Relaxed structures from a DFT study of gaseous VO(OMe)2; name: dimethoxooxovanadium

They can include metastable forms and fragments. An ion may have rearranged or come apart. Learned potentials proposed many of the starting structures.

The neutral form of VO(OMe)2 (2 C, 6 H, 3 O and 1 V atoms, doublet), relaxed in ωB97X-D3(BJ):
12
pbc="F F F"
V -0.132 0.309 -0.179
O -0.708 1.64 -0.784
C 2.757 1.011 0.201
O 1.588 0.226 0.223
H 3.145 1.115 1.219
H 3.515 0.515 -0.413
H 2.56 2.006 -0.21
C -2.601 -1.372 -0.019
O -1.239 -1.041 0.11
H -3.009 -1.619 0.966
H -3.174 -0.543 -0.445
H -2.702 -2.247 -0.668

The cation of VO(OMe)2 (2 C, 6 H, 3 O and 1 V atoms, charge +1, singlet), relaxed in ωB97X-D3(BJ):
12
pbc="F F F"
V -0.165 0.723 0.675
O -0.289 1.781 -0.428
C 2.669 0.22 0.072
O 1.394 0.068 0.724
H 2.635 1.07 -0.61
H 3.411 0.376 0.855
H 2.875 -0.707 -0.462
C -2.573 -0.717 -0.216
O -1.403 -0.426 0.57
H -3.402 -0.849 0.48
H -2.769 0.106 -0.905
H -2.382 -1.645 -0.754

The anion of VO(OMe)2 (2 C, 6 H, 3 O and 1 V atoms, charge -1, triplet), relaxed in ωB97X-D3(BJ):
12
pbc="F F F"
V 0.529 -0.103 -0.189
O 1.667 0.291 -1.281
C 0.794 1.993 1.948
O 0.314 0.785 1.483
H 0.477 2.17 2.992
H 1.897 2.046 1.935
H 0.433 2.852 1.355
C -1.229 -2.015 -1.674
O -0.749 -1.485 -0.491
H -1.823 -1.288 -2.256
H -0.422 -2.366 -2.341
H -1.887 -2.882 -1.481
